Relaxed structures: amorphous Si40As20P9Te31

A learned potential made each cell by melting and quenching, and DFT then relaxed it at 0 K.

A cell of the glass, with its volume free (As19P9Si39Te30), relaxed in r2SCAN+rVV10:
97
Lattice="14.0174 0 0 0 14.0174 0 0 0 14.0174" pbc="T T T"
Si 0.507 0.662 0.155
Te 7.124 1.032 0.158
Te 13.909 9.664 0.262
Te 11.962 3.826 0.484
Te 9.238 10.218 0.604
Si 5.968 8.134 0.812
Te 5.292 5.635 0.912
Si 1.829 12.871 0.851
Si 12.775 11.706 1.351
Te 1.3 6.051 1.489
As 4.123 13.156 1.472
Te 3.955 1.848 1.631
Te 4.348 9.772 1.628
Si 13.54 2.162 1.651
As 12.311 8.23 1.888
Si 7.817 8.72 2.136
Si 10.03 0.646 2.212
Si 11.123 10.336 2.305
As 0.825 11.435 2.459
As 9.189 2.827 2.57
Te 9.391 6.746 2.609
Si 0.336 4.117 2.694
As 12.204 0.856 3.184
As 12.125 4.815 3.154
P 6.958 13.221 3.374
As 6.982 3.103 3.703
Te 0.109 7.738 3.733
Si 2.865 1.571 3.85
Si 9.151 13.269 3.917
Si 11.149 2.825 4.009
Te 1.045 13.843 4.137
Si 7.795 9.882 4.19
Si 9.9 10.984 4.201
Si 1.699 3.501 4.435
As 4.01 11.465 4.636
Si 6.378 0.985 4.667
Si 6.352 11.622 4.857
Si 9.072 6.221 5.069
Te 3.159 5.388 5.275
Si 8.22 4.033 5.526
As 4.265 1.327 5.708
Te 13.395 9.601 5.852
P 9.327 0.467 6.057
Si 10.058 2.691 6.056
Te 7.671 8.17 6.12
As 11.178 6.609 6.203
Te 3.75 9.414 6.264
As 11.059 10.733 6.254
Te 0.295 2.923 6.443
Si 3.741 13.112 6.353
P 7.269 0.693 6.677
Te 1.312 12.742 6.845
Si 10.198 8.662 6.981
Si 6.874 12.457 7.025
Si 2.016 4.512 7.355
Te 6.899 4.125 7.652
P 8.639 11.457 7.929
P 11.089 3.291 7.994
Si 9.702 13.355 8.105
Te 12.174 13.647 8.149
Si 10.428 5.468 8.166
As 4.922 12.817 8.384
Si 4.087 10.619 8.492
P 8.278 5.928 8.76
Te 0.89 6.205 8.823
Te 4.91 7.037 8.868
Te 3.541 3.307 8.994
Te 1.567 10.819 9.241
P 5.669 9.343 9.437
Te 10.323 8.888 9.469
Si 9.874 2.712 9.823
As 11.644 6.632 9.936
Te 8.529 0.571 9.963
As 0.942 0.663 10.172
Si 12.606 0.341 10.534
Si 2.354 4.948 10.492
Si 8.635 4.619 10.565
Si 3.979 6.459 11.165
Si 0.961 12.497 11.186
As 11.757 2.493 11.261
P 6.812 3.948 11.646
Si 5.312 9.403 11.657
As 12.59 12.251 11.68
Te 4.084 1.204 11.972
Te 10.187 5.952 12.039
Si 1.573 1.558 12.245
Te 2.969 8.536 12.166
Te 6.191 11.742 12.163
Te 1.207 4.035 12.522
Si 5.855 5.879 12.471
As 6.982 8.01 12.611
P 2.246 11.781 12.909
Si 4.163 12.956 13.073
Si 10.294 2.231 13.152
As 8.112 3.325 13.623
Si 12.562 13.418 13.759
As 10.151 13.996 13.914

A cell of the glass, with its volume free (As21P9Si41Te32), relaxed in r2SCAN+rVV10:
103
Lattice="14.3868 0 0 0 14.3868 0 0 0 14.3868" pbc="T T T"
Si 9.483 5.779 0.612
As 1.892 5.431 0.809
Te 6.034 7.491 0.835
Si 9.774 11.952 0.751
Te 11.982 6.121 1.012
P 13.845 8.522 1.132
Te 3.933 14.373 1.08
Si 12.781 3.707 1.176
Si 8.161 3.873 1.18
Si 8.502 7.842 1.296
Te 4.549 2.673 1.389
As 0.71 3.408 1.591
Te 9.628 1.51 1.807
Te 6.242 11.424 1.923
Si 0.763 7.095 2.148
Te 13.669 0.344 2.444
Si 3.333 5.674 2.742
Si 11.921 2.142 2.782
Si 5.675 5.939 2.798
Si 5.046 13.313 3.111
P 2.657 7.835 3.18
As 10.185 12.182 3.191
As 7.038 3.975 3.261
Si 8.703 8.757 3.413
Te 11.019 9.745 3.625
Si 0.581 4.186 3.831
Si 12.517 12.964 3.884
P 14.13 6.279 4.04
Si 6.978 10.203 4.006
As 2.898 3.853 4.244
Te 9.339 5.061 4.21
Te 14.11 11.202 4.363
Te 6.516 0.44 4.483
Te 3.243 12.406 4.626
As 4.945 9.181 4.75
Si 5.957 7.021 4.888
Si 11.891 1.891 5.149
Si 1.633 7.12 5.052
Si 8.285 7.182 5.071
Si 14.043 2.794 5.477
P 8.052 11.33 5.641
P 11.902 14.09 5.782
As 1.123 0.989 5.903
Si 2.781 5.35 6.025
Si 6.683 12.993 6.23
Te 10.051 2.797 6.664
Te 5.116 5.715 6.893
Te 1.491 8.822 6.936
As 4.482 12.235 6.95
Te 12.254 7.341 7.103
As 4.878 9.752 7.141
Si 8.513 8.082 7.216
Si 7.177 9.996 7.246
Te 11.151 11.173 7.206
Si 13.711 14.354 7.164
Te 3.347 1.646 7.355
Te 13.52 4.116 7.53
As 8.329 14.092 7.604
Si 1.498 4.848 7.908
As 0.635 12.495 7.899
Si 10.536 8.819 8.097
Si 1.337 7.023 8.744
Si 9.376 12.265 8.794
Si 13.125 11.405 8.913
Si 10.566 1.641 8.966
As 10.184 5.376 9.044
Te 7.792 6.515 9.055
As 12.83 0.964 9.21
Si 2.627 3.276 9.217
Si 13.526 7.372 9.322
Te 7.303 2.866 9.556
Te 7.497 10.81 9.623
As 7.135 0.211 9.704
Si 1.343 13.738 10.019
Si 12.47 13.194 10.217
Si 12.96 9.433 10.265
As 2.084 10.425 10.4
As 9.77 3.36 10.465
As 10.605 9.027 10.455
Si 9.366 0.237 10.56
Te 3.534 12.617 10.607
Te 4.005 4.883 10.726
P 12.977 5.788 10.82
P 10.343 12.633 10.812
Te 1.587 1.76 10.912
Si 2.294 6.841 10.869
Si 10.889 6.667 10.971
As 3.528 8.809 11.592
P 14.237 13.304 11.694
Si 0.664 11.24 12.168
As 0.433 6.128 12.353
Te 8.909 6.112 12.538
P 13.349 9.834 12.461
As 8.87 1.071 12.729
Te 12.497 2.571 13.293
Si 0.242 8.256 13.484
Te 6.417 3.335 13.843
As 2.529 8.8 13.878
Si 10.828 0.833 13.956
Te 11.851 12.905 14.049
Te 9.435 9.591 14.056
Te 7.836 13.392 14.082
Te 1.983 11.297 14.324

A cell of the glass, with its volume free (As19P9Si39Te30), relaxed in r2SCAN+rVV10:
97
Lattice="14.0154 0 0 0 14.0154 0 0 0 14.0154" pbc="T T T"
Si 12.208 12.22 0.353
Te 2.309 6.429 0.841
Te 5.339 2.085 0.901
Si 5.707 4.587 0.936
Te 5.964 10.435 0.854
Te 9.682 1.242 1.061
Te 10.116 11.007 1.08
Si 8.523 13.005 1.161
Te 8.073 5.382 1.293
Te 2.032 2.154 2.226
Te 12.961 4.382 2.263
Te 2.045 10.262 2.332
Si 13.184 12.575 2.534
As 3.142 13.781 2.531
Si 4.299 5.493 2.622
Si 0.909 5.931 2.814
As 4.889 7.75 3.108
Si 6.554 10.836 3.321
Si 7.76 12.819 3.336
Si 1.355 12.49 3.384
Si 13.865 2.384 3.474
As 12.333 0.554 3.58
P 13.7 7.628 3.683
P 8.166 9.293 3.685
Si 7.833 5.392 3.86
Si 9.963 1.064 4.036
P 6.553 0.472 4.16
As 2.556 4.942 4.257
Si 6.952 7.487 4.3
Te 12.338 10.968 4.257
Si 1.329 8.991 4.374
Si 4.524 13.674 4.493
Te 5.795 4.167 4.571
Te 10.078 5.007 4.997
As 9.472 12.9 4.969
Te 3.287 7.383 5.206
Te 4.776 11.193 5.165
Si 0.857 12.565 5.737
As 12.943 0.007 5.922
Si 10.007 2.562 5.856
Te 0.054 2.492 5.956
Te 13.586 6.692 6.004
Te 8.738 9.676 6.092
Si 7.639 13.972 6.137
Te 4.026 1.301 6.318
Si 0.814 10.234 6.367
As 7.788 2.228 6.741
Te 6.859 7.622 6.807
As 12.847 9.001 7.108
Si 2.188 13.91 7.271
P 11.245 2.644 7.76
Si 11.005 4.959 8.005
Te 10.202 12.429 7.994
Te 2.693 9.671 8.08
Si 7.657 12.75 8.245
Si 9.174 2.604 8.603
As 6.576 10.597 8.592
P 8.752 4.804 8.769
Te 5.711 4.928 8.875
As 3.045 5.073 9.008
Si 1.657 1.316 9.056
As 13.414 7.771 9.195
As 9.979 8.28 9.261
Te 2.841 13.075 9.542
Si 1.415 8.651 10.018
As 6.879 0.03 10.114
Si 8.237 9.678 10.103
As 13.823 0.57 10.248
Si 2.812 3.039 10.272
As 12.752 11.368 10.403
Si 10.615 12.4 10.445
Si 11.899 9.059 10.498
Si 8.644 1.505 10.623
Te 11.978 4.485 10.681
Si 9.418 4.878 10.866
Te 5.222 10.882 10.884
Te 2.858 6.816 10.982
P 4.708 2.091 11.097
Si 12.242 2.018 11.2
Si 6.014 3.928 11.226
Si 9.48 7.176 11.349
P 10.55 0.46 11.36
Te 7.111 8.016 11.664
As 9.131 11.107 11.775
Si 7.105 12.323 11.765
As 8.156 3.276 12.171
Si 0.665 1.126 12.396
As 1.668 3.311 12.395
Te 1.075 9.343 12.544
Si 13.708 11.486 12.624
Te 11.482 7.943 12.746
P 4.94 5.125 12.885
Si 3.975 3.05 12.972
Te 1.665 13.006 13.277
P 12.825 1.934 13.407
Si 11.366 0.262 13.511
As 6.433 12.914 13.992

A cell of the glass, with its volume free (As21P9Si41Te32), relaxed in r2SCAN+rVV10:
103
Lattice="14.3708 0 0 0 14.3708 0 0 0 14.3708" pbc="T T T"
Si 11.879 13.229 0.108
P 4.907 13.283 0.06
As 8.675 7.11 0.28
Si 1.964 11.361 0.269
Si 1.649 0.355 0.624
Si 7.981 9.428 0.586
Te 2.714 6.186 0.71
Si 5.04 11.235 1.018
Si 4.03 2.395 1.22
Si 9.892 12.527 1.221
Te 1.439 2.772 1.295
P 13.264 11.899 1.259
P 3.199 10.023 1.559
As 3.759 0.083 1.696
Te 8.297 0.123 1.656
Te 10.902 7.715 1.657
As 0.918 12.827 1.846
Te 6.099 3.261 2.504
Te 6.177 6.943 2.752
Si 7.17 9.305 2.828
Te 9.764 3.998 2.937
Te 12.411 1.058 3.031
P 10.328 11.513 3.192
Te 6.099 11.514 3.261
Si 12.551 11.759 3.363
Te 13.523 5.361 3.541
Si 10.187 9.274 3.482
As 13.652 9.746 4.053
Si 8.541 0.574 4.185
Si 10.456 1.982 4.301
As 6.499 1.775 4.73
Si 7.823 6.775 4.688
P 8.328 9.026 4.731
Si 12.658 13.63 4.786
Si 9.863 5.6 4.891
Si 11.96 6.717 5.003
Te 1.976 2.767 5.143
Te 2.494 7.012 5.103
P 11.712 8.948 5.064
Te 2.595 10.888 5.266
Si 0.894 5.062 5.379
As 8.683 12.856 5.439
As 0.371 13.887 5.887
Si 0.258 10.434 6.117
Si 10.869 13.323 6.309
Si 7.471 3.275 6.405
Te 6.245 5.543 6.377
Si 11.11 2.575 6.489
Si 9.577 4.253 6.789
Si 0.564 1.67 6.933
Te 5.851 9.624 6.987
As 5.151 13.854 7.009
Si 12.869 6.852 7.146
Si 13.199 3.157 7.327
Si 3.356 9.817 7.381
Si 7.431 13.191 7.495
As 0.064 5.124 7.601
Si 0.08 8.575 7.58
As 14.198 12.227 7.63
As 2.328 7.641 7.655
Si 10.742 0.682 7.845
Te 11.638 11.44 7.809
P 7.39 2.289 8.461
Si 5.421 1.26 8.592
Te 3.763 3.128 8.659
Si 8.616 0.405 8.796
Te 9.479 8.806 8.812
As 6.924 11.183 8.831
As 1.852 1.401 9.045
Si 9.796 5.154 9.007
Si 11.278 7.034 8.957
Si 4.942 12.52 8.996
As 12.544 0.31 9.403
Te 2.823 11.204 9.445
Si 12.832 2.623 9.559
As 13.914 9.3 9.753
Te 7.419 5.079 10.066
As 13.075 7.142 10.537
As 4.765 8.375 10.638
Te 0.626 2.989 10.777
Te 10.884 3.661 10.804
Te 5.365 14.292 10.761
Te 3.132 6.33 10.941
Si 9.063 0.168 11.154
Si 6.765 7.202 11.215
As 8.584 8.772 11.349
Si 11.397 14.368 11.468
Te 8.089 2.202 12.173
Te 12.125 12.078 12.18
Te 7.919 12.534 12.321
As 9.796 6.876 12.372
Te 1.726 14.349 12.507
Te 12.097 7.98 12.84
Si 4.929 8.517 13.037
As 3.317 12.365 12.969
Si 4.189 5.488 13.13
Te 4.622 2.995 13.167
P 6.135 6.626 13.348
Te 0.822 9.557 13.255
Te 12.063 1.25 13.625
P 6.212 10.185 13.784
As 9.538 10.909 13.912
Si 2.924 8.555 14.246

A cell of the glass, with its volume free (As19P9Si39Te30), relaxed in r2SCAN+rVV10:
97
Lattice="13.8923 0 0 0 13.8923 0 0 0 13.8923" pbc="T T T"
As 7.594 1.796 0.06
Te 9.698 4.881 0.242
Te 4.559 4.045 0.327
Te 0.793 0.355 0.691
Si 7.168 9.11 0.668
Si 2.007 7.046 0.833
Si 2.079 4.673 0.874
As 3.428 10.4 1.148
Si 6.382 12.727 1.426
Si 4.572 0.299 1.726
Te 10.136 11.946 1.771
Si 5.698 10.545 1.887
Si 8.433 1.411 2.251
Te 8.42 7.627 2.297
Si 5.113 2.533 2.382
Te 12.727 5.562 2.41
Si 10.623 4.211 2.506
Te 10.914 1.719 2.627
As 1.026 7.722 2.938
As 1.611 3.769 3.051
As 8.094 13.089 3.06
Si 1.242 13.528 3.086
P 7.194 3.072 3.158
Te 4.493 6.574 3.181
Si 2.411 9.673 3.239
P 3.431 13.129 3.334
Te 0.194 11.183 3.535
P 3.721 3.111 4.033
Si 2.222 5.906 4.001
P 11.434 8.533 4.266
As 9.159 8.995 4.391
Te 6.031 10.385 4.413
Si 3.746 0.952 4.736
Te 9.758 5.042 4.74
Si 11.924 6.363 4.692
Te 0.133 0.907 5.065
P 5.852 0.443 5.304
Si 6.853 2.477 5.315
Te 6.377 6.067 5.336
Si 3.63 10.117 5.259
Si 0.457 11.241 6.236
Te 10.877 11.571 6.16
Si 2.27 0.261 6.332
Te 8.999 1.501 6.33
Te 1.816 5.188 6.445
Si 11.662 9.165 6.367
As 0.154 8.905 6.47
Si 13.233 5.658 6.605
As 5.831 4.07 6.718
As 2.652 11.797 6.75
Te 3.483 8.42 6.975
Te 11.748 3.649 7.141
Si 5.561 0.441 7.542
Te 7.154 8.315 7.536
As 12.831 12.432 7.742
As 7.979 12.033 7.767
As 10.621 7.664 7.966
As 5.557 11.966 8.039
P 7.414 1.625 8.293
Te 3.308 1.352 8.376
Si 12.725 6.798 8.638
Si 8.25 10.072 9.028
Te 0.409 8.879 9.1
As 13.007 3.258 9.441
Si 12.408 10.72 9.449
Si 8.258 13.744 9.415
Te 6.365 6.557 9.642
Si 10.409 9.384 9.586
P 10.514 13.862 9.687
Si 11.15 2.073 10.443
P 5.47 11.874 10.396
As 12.268 5.441 10.547
Te 2.546 5.098 10.592
Te 9.106 3.552 10.652
Te 0.812 0.771 10.838
Si 6.942 10.193 10.942
Te 5.544 2.075 10.97
Te 3.158 11.29 11.129
Si 6.62 13.677 11.188
Si 5.664 8.277 11.339
As 3.297 8.635 11.418
Si 1.789 2.864 11.717
Si 0.37 5.631 11.828
Te 12.953 11.599 11.768
Si 10.963 13.24 11.838
Te 10.006 8.333 11.886
As 11.654 1.491 12.718
Si 3.709 2.082 12.73
Si 8.413 10.151 12.77
Si 9.55 2.651 12.97
Te 0.114 7.778 13.111
Si 9.394 12.203 13.252
As 0.338 3.811 13.368
Si 7.439 13.422 13.358
P 5.874 7.555 13.498
As 3.271 13.85 13.671
Si 3.756 8.364 13.797

A cell of the glass, with its volume free (As21P9Si41Te32), relaxed in r2SCAN+rVV10:
103
Lattice="14.2837 0 0 0 14.2837 0 0 0 14.2837" pbc="T T T"
P 13.118 0.009 0.105
Te 12.279 7.07 0.247
Si 0.828 13.295 0.458
As 12.355 11.231 0.602
As 7.198 9.062 0.69
Si 7.073 11.459 0.671
Te 8.529 4.011 1.021
Te 9.036 1.281 1.127
As 0.492 11.054 1.339
Te 0.507 6.985 1.403
Si 11.503 9.194 1.412
Te 5.109 12.701 1.658
Te 2.142 0.498 2.041
Si 9.246 9.477 2.019
Te 9.123 12.021 2.038
Si 5.961 8.663 2.694
Te 3.47 9.161 2.936
Te 13.069 2.954 3.103
Te 6.661 6.291 3.155
As 10.693 6.63 3.569
Si 12.281 9.751 3.584
Si 13.93 11.394 3.552
Si 0.234 0.947 3.688
Si 4.812 11.213 3.69
P 0.325 6.648 3.84
As 12.874 13.508 3.789
Te 3.396 4.623 4.197
As 9.164 8.484 4.261
P 6.696 10.091 4.266
Si 12.695 7.644 4.389
Te 9.681 3.117 4.719
Si 13.957 4.646 4.77
Te 10.559 10.491 5.269
As 4.101 12.728 5.418
Si 10.517 5.35 5.534
Te 7.998 13.985 5.467
As 0.638 10.512 5.618
Si 6.644 6.626 5.687
Si 1.614 3.745 5.799
Te 1.416 1.229 5.876
Te 5.915 2.719 6.029
Si 5.878 8.886 6.013
Si 4.95 5.036 6.173
As 2.309 7.151 6.398
Te 12.304 13.451 6.376
P 12.575 5.175 6.536
P 12.608 7.418 6.613
Si 2.761 11.112 6.566
Si 6.174 12.744 6.726
Si 8.209 3.422 6.771
Si 8.534 5.761 6.848
Si 3.689 8.979 6.856
Si 0.419 8.25 7.034
Si 14.008 11.827 7.374
Te 7.156 10.415 7.686
Si 8.53 0.192 7.975
P 9.471 2.265 8.216
As 1.778 4.103 8.188
Si 3.846 5.217 8.249
P 1.802 12.115 8.404
As 3.255 2.066 8.701
Te 9.857 12.526 8.666
As 8.68 7.205 8.752
Te 6.134 14.144 8.842
Te 12.545 10.451 8.91
Te 12.999 1.966 9.221
P 0.112 8.794 9.188
Si 3.816 9.098 9.163
As 5.142 3.486 9.512
Si 1.802 10.191 9.624
As 5.472 10.681 9.781
Si 4.114 6.894 9.851
Te 12.107 5.828 10.035
Si 9.387 3.287 10.248
Si 9.626 5.673 10.247
As 6.486 6.935 10.195
Si 11.682 3.425 10.782
As 0.198 13.498 10.841
Si 2.543 2.001 10.994
Si 0.272 1.548 11.149
Si 6.433 9.13 11.265
Si 3.927 3.788 11.598
P 8.207 2.203 11.824
Te 10.438 13.811 11.796
As 3.213 6.087 11.941
Te 3.804 14.193 11.943
Te 8.713 10.097 11.953
Te 0.39 4.959 12.193
Te 1.623 10.324 12.234
Si 6.891 6.008 12.388
Si 12.787 13.16 12.431
Te 9.313 6.799 12.524
As 12.805 10.799 12.539
Si 1.723 12.939 12.539
Te 7.047 12.28 12.572
As 4.891 9.232 13.014
Si 10.016 1.623 13.118
As 11.738 3.305 13.145
Si 7.239 3.796 13.121
Si 13.675 1.91 13.276
As 5.002 6.817 13.597
Te 4.956 3.078 13.825
Te 1.254 3.278 14.254
